Relaxed structures from a DFT study of one H2 molecule in organosilicate glass (SiCOH) with CH2 as a quarter of its bridges (modelled as Si32C16O48H32)

They can include metastable forms, forms that only their symmetry keeps from distorting, and reference structures, such as a clean host or a free molecule. Many lattices were held, and may come from another functional. Learned potentials proposed many of the starting structures, and made any amorphous part.

A cell of the film with one added H2 (16 C, 34 H, 48 O and 32 Si atoms), relaxed in r2SCAN+rVV10:
130
Lattice="12.0024 0.1335 0.069 0.1336 11.9619 -0.0575 0.0689 -0.0571 11.9627" pbc="T T T"
H 7.156 0.214 0.138
H 1.114 5.569 0.082
Si 3.169 9.683 0.08
C 4.704 8.67 0.336
H 4.336 7.629 0.381
O 10.385 10.04 0.428
C 8.225 11.837 0.541
O 5.219 2.817 0.616
H 8.745 0.755 0.682
O 7.092 7.582 1.442
O 6.311 5.066 1.459
Si 10.392 6.536 1.51
O 2.341 9.859 1.476
H 9.066 4.508 1.689
Si 5.916 8.702 1.732
Si 5.664 3.647 1.912
O 11.857 6.034 2.018
Si 10.424 9.619 1.983
O 6.62 10.129 2.046
O 10.203 8.028 2.12
C 9.048 5.486 2.183
Si 7.327 6.132 2.163
Si 7.878 11.158 2.217
O 11.861 10.051 2.563
O 6.772 2.785 2.7
Si 1.383 9.421 2.715
O 2.279 5.393 2.795
O 9.206 10.367 2.756
O 4.4 3.878 2.875
O 1.368 7.824 2.965
Si 0.94 6.263 3.107
O 5.14 8.219 3.091
H 9.263 5.314 3.247
O 7.396 0.319 3.385
O 6.849 6.318 3.727
H 4.151 11.85 3.684
Si 3.448 4.817 3.776
Si 7.137 1.827 3.954
O 1.894 10.17 4.042
H 9.164 3.134 4.059
H 11.974 1.872 4.245
Si 5.517 7.104 4.217
H 5.238 10.565 4.164
O 4.298 6.065 4.39
H 11.422 5.151 4.53
C 4.487 11.262 4.552
C 0.213 5.729 4.741
C 8.587 2.567 4.801
H 2.234 2.983 4.768
O 5.856 1.699 4.955
H 11.897 2.101 4.95
H 9.245 1.738 5.101
C 2.673 3.911 5.161
Si 3.017 10.335 5.182
H 11.719 6.704 5.313
O 5.821 7.822 5.639
O 3.42 8.854 5.722
Si 5.129 0.504 5.77
H 3.422 3.613 5.906
Si 1.316 4.875 5.977
H 9.601 5.674 5.999
H 7.867 5.929 6.16
Si 8.461 3.515 6.431
O 2.355 11.154 6.427
C 8.713 5.356 6.562
Si 4.663 8.362 6.642
O 3.964 1.165 6.714
O 6.344 11.775 6.732
O 0.475 3.85 6.944
O 1.921 6.049 6.916
H 11.029 0.324 6.991
H 6.073 3.643 7.132
O 9.763 2.923 7.24
H 9.473 11.911 7.272
Si 2.676 0.445 7.402
O 1.435 1.457 7.428
H 6.74 2.023 7.37
C 6.965 3.092 7.459
O 4.194 7.164 7.599
O 5.144 9.594 7.555
C 10.293 0.237 7.802
Si 6.274 10.688 7.946
O 7.704 9.956 8.028
Si 0.836 2.788 8.117
Si 2.702 6.796 8.099
H 11.306 6.275 8.22
Si 8.919 5.9 8.359
O 8.367 7.435 8.414
H 1.164 10.611 8.423
Si 10.065 1.951 8.506
O 1.887 8.13 8.496
O 10.167 9.404 8.52
O 3.181 11.886 8.829
H 10.896 4.725 8.895
Si 8.647 8.945 8.887
O 11.53 2.503 9.048
C 10.676 5.796 8.989
Si 10.816 10.857 8.952
O 1.965 3.397 9.09
Si 7.369 3.445 9.226
O 7.962 4.972 9.321
C 0.571 10.425 9.324
O 2.885 5.861 9.386
C 5.892 11.44 9.591
H 6.393 0.372 9.734
C 8.716 2.256 9.781
Si 1.168 8.754 9.825
H 8.287 1.289 10.065
O 6.013 3.34 10.14
H 0.875 11.181 10.057
Si 4.189 11.956 10.104
Si 2.314 4.568 10.168
H 6.277 10.743 10.344
O 9.986 11.385 10.272
O 12.042 7.847 10.408
O 4.11 1.534 10.63
Si 11.467 6.331 10.591
H 9.187 2.644 10.696
C 8.351 9.116 10.71
H 7.277 9.089 10.916
O 2.283 8.828 11.01
Si 4.755 2.94 11.066
O 3.569 4.04 11.059
C 0.821 5.036 11.123
H 8.756 8.213 11.188
H 5.322 8.648 11.345
O 3.615 11.06 11.344
H 0.325 4.112 11.46
Si 9.242 10.567 11.458
O 10.406 6.427 11.852

A cell of the film with one added H2 (16 C, 34 H, 48 O and 32 Si atoms), relaxed in r2SCAN+rVV10:
130
Lattice="12.0024 0.1335 0.069 0.1336 11.9619 -0.0575 0.0689 -0.0571 11.9627" pbc="T T T"
H 7.181 0.097 0.127
H 1.149 5.442 0.082
Si 3.226 9.577 0.063
C 4.762 8.57 0.335
H 4.395 7.528 0.38
O 10.44 9.965 0.405
C 8.256 11.734 0.526
O 5.269 2.726 0.603
H 8.765 0.661 0.661
O 6.379 4.965 1.447
Si 10.437 6.442 1.504
O 7.144 7.487 1.461
O 2.393 9.757 1.457
Si 5.964 8.603 1.741
H 9.13 4.408 1.774
Si 5.719 3.552 1.899
O 11.905 5.943 2.008
Si 10.482 9.534 1.957
O 10.259 7.944 2.089
O 6.668 10.03 2.058
C 9.103 5.409 2.22
Si 7.375 6.034 2.175
Si 7.928 11.06 2.209
O 11.918 9.964 2.544
O 6.82 2.683 2.687
Si 1.437 9.329 2.7
O 9.266 10.278 2.736
O 2.323 5.299 2.776
O 4.455 3.795 2.861
O 1.417 7.733 2.957
Si 0.988 6.173 3.096
O 5.18 8.118 3.096
H 9.325 5.293 3.29
O 7.455 0.221 3.379
O 6.87 6.199 3.732
H 4.231 11.729 3.666
Si 3.486 4.717 3.76
Si 7.19 1.729 3.943
H 9.193 3.067 4.037
O 1.953 10.08 4.024
Si 5.545 6.998 4.221
H 5.305 10.449 4.184
O 4.321 5.966 4.395
H 11.463 5.072 4.522
C 4.551 11.154 4.549
H 2.235 2.885 4.713
C 0.26 5.642 4.731
C 8.641 2.479 4.782
O 5.908 1.602 4.943
H 9.118 8.432 4.886
H 9.319 1.661 5.067
C 2.695 3.795 5.126
Si 3.07 10.238 5.171
H 11.775 6.62 5.306
H 8.647 8.118 5.372
O 5.856 7.709 5.645
O 3.462 8.756 5.717
Si 5.185 0.407 5.761
H 3.436 3.463 5.865
Si 1.361 4.774 5.961
H 9.659 5.571 5.989
H 7.925 5.829 6.142
Si 8.511 3.417 6.418
O 2.405 11.059 6.413
C 8.769 5.257 6.55
Si 4.702 8.269 6.643
O 4.017 1.067 6.702
O 6.404 11.686 6.725
O 0.519 3.756 6.934
O 1.991 5.938 6.895
H 11.093 0.226 6.984
H 6.122 3.555 7.117
O 9.808 2.819 7.227
H 9.534 11.806 7.249
Si 2.727 0.349 7.389
O 1.486 1.362 7.41
H 6.782 1.932 7.354
C 7.011 2.999 7.443
O 5.194 9.51 7.537
O 4.229 7.089 7.618
C 10.349 0.135 7.787
Si 6.329 10.596 7.936
O 7.755 9.858 8.02
Si 0.882 2.689 8.101
Si 2.736 6.696 8.093
H 11.356 6.193 8.218
Si 8.97 5.803 8.346
O 8.415 7.337 8.396
Si 10.112 1.848 8.492
O 1.89 8.013 8.484
O 10.218 9.301 8.511
H 1.224 10.524 8.457
O 3.23 11.791 8.816
H 10.952 4.634 8.876
Si 8.698 8.845 8.876
Si 10.863 10.758 8.943
O 11.577 2.401 9.033
C 10.726 5.703 8.98
O 2.011 3.295 9.076
Si 7.417 3.348 9.211
O 8.012 4.874 9.305
C 0.613 10.322 9.343
O 2.916 5.762 9.381
C 5.944 11.341 9.581
H 6.447 0.271 9.734
C 8.762 2.157 9.767
Si 1.205 8.644 9.829
H 8.333 1.192 10.054
O 6.06 3.243 10.124
H 0.901 11.067 10.094
Si 4.239 11.857 10.091
Si 2.354 4.463 10.159
O 10.013 11.291 10.249
H 6.322 10.637 10.332
O 12.085 7.741 10.436
O 4.162 1.433 10.623
Si 11.508 6.222 10.592
H 9.235 2.548 10.681
C 8.403 9.011 10.7
H 7.33 8.976 10.909
O 3.614 3.939 11.046
O 2.347 8.717 10.989
Si 4.803 2.843 11.053
C 0.859 4.919 11.117
H 8.816 8.111 11.178
O 3.667 10.956 11.328
H 0.361 3.992 11.44
H 5.389 8.545 11.35
Si 9.282 10.473 11.442
O 10.439 6.303 11.847

A cell of the film (16 C, 32 H, 48 O and 32 Si atoms), relaxed in r2SCAN+rVV10:
128
Lattice="12.0024 0.1335 0.069 0.1336 11.9619 -0.0575 0.0689 -0.0571 11.9627" pbc="T T T"
H 7.198 0.175 0.144
H 1.156 5.54 0.081
Si 3.196 9.643 0.092
C 4.73 8.627 0.344
H 4.362 7.587 0.392
O 10.419 9.991 0.441
O 5.246 2.77 0.636
C 8.264 11.794 0.55
H 8.787 0.71 0.696
O 7.121 7.54 1.442
O 6.338 5.023 1.467
Si 10.428 6.493 1.516
O 2.371 9.824 1.491
H 9.093 4.467 1.672
Si 5.946 8.66 1.736
Si 5.696 3.603 1.927
O 11.89 5.983 2.027
Si 10.455 9.572 1.996
O 6.65 10.088 2.048
O 10.24 7.981 2.135
C 9.079 5.441 2.176
Si 7.359 6.091 2.164
Si 7.91 11.114 2.223
O 11.889 10.011 2.58
O 6.808 2.747 2.715
Si 1.412 9.381 2.727
O 2.315 5.355 2.807
O 9.234 10.317 2.766
O 4.434 3.835 2.895
O 1.397 7.782 2.967
Si 0.972 6.221 3.115
O 5.173 8.176 3.097
H 9.291 5.257 3.239
O 7.429 0.275 3.391
O 6.887 6.278 3.729
H 4.182 11.804 3.691
Si 3.482 4.778 3.789
Si 7.173 1.782 3.965
H 9.195 3.094 4.074
O 1.923 10.123 4.058
Si 5.555 7.063 4.223
H 5.271 10.521 4.172
O 4.337 6.023 4.403
H 11.443 5.128 4.547
C 4.519 11.217 4.56
C 8.623 2.521 4.815
H 2.247 2.951 4.763
C 0.243 5.696 4.752
O 5.892 1.653 4.966
H 9.285 1.694 5.116
C 2.695 3.871 5.168
Si 3.051 10.288 5.192
H 11.761 6.678 5.322
O 5.862 7.784 5.642
O 3.457 8.806 5.728
Si 5.161 0.458 5.778
H 3.438 3.554 5.912
Si 1.343 4.837 5.989
H 9.62 5.632 6.011
H 7.886 5.882 6.178
Si 8.489 3.469 6.447
O 2.392 11.106 6.439
C 8.735 5.311 6.577
Si 4.701 8.314 6.647
O 3.998 1.12 6.722
O 6.374 11.724 6.74
O 1.948 6.011 6.929
H 11.051 0.281 6.999
O 0.506 3.81 6.957
H 6.101 3.591 7.152
O 9.791 2.882 7.258
H 9.496 11.868 7.287
Si 2.709 0.401 7.411
O 1.469 1.414 7.431
H 6.773 1.973 7.388
C 6.995 3.042 7.476
O 4.238 7.106 7.594
O 5.173 9.544 7.568
C 10.319 0.193 7.812
O 7.732 9.908 8.041
Si 6.303 10.64 7.957
Si 0.868 2.743 8.123
Si 2.747 6.749 8.106
H 11.335 6.213 8.225
Si 8.947 5.852 8.374
O 8.398 7.388 8.432
H 1.19 10.557 8.405
Si 10.097 1.906 8.519
O 1.95 8.092 8.509
O 10.195 9.36 8.529
O 3.213 11.846 8.839
H 10.92 4.67 8.913
Si 8.678 8.9 8.9
C 10.705 5.743 8.999
Si 10.849 10.812 8.958
O 11.565 2.454 9.057
O 1.999 3.35 9.099
Si 7.402 3.397 9.244
O 7.992 4.925 9.339
C 0.608 10.379 9.315
O 2.932 5.81 9.389
C 5.923 11.397 9.599
H 6.421 0.332 9.737
C 8.751 2.21 9.798
Si 1.207 8.713 9.826
H 0.921 11.142 10.038
H 8.325 1.243 10.085
Si 4.219 11.912 10.114
O 6.048 3.29 10.16
Si 2.351 4.522 10.173
O 10.03 11.338 10.285
O 12.076 7.802 10.391
H 6.312 10.705 10.355
O 4.142 1.488 10.646
Si 11.503 6.289 10.593
H 9.224 2.601 10.711
C 8.384 9.074 10.722
H 7.31 9.052 10.929
O 2.302 8.789 11.028
Si 4.787 2.893 11.083
O 3.602 3.993 11.071
C 0.86 4.999 11.127
H 8.787 8.171 11.201
H 5.344 8.605 11.351
O 3.643 11.017 11.353
H 0.365 4.078 11.473
Si 9.28 10.523 11.469
O 10.448 6.394 11.857
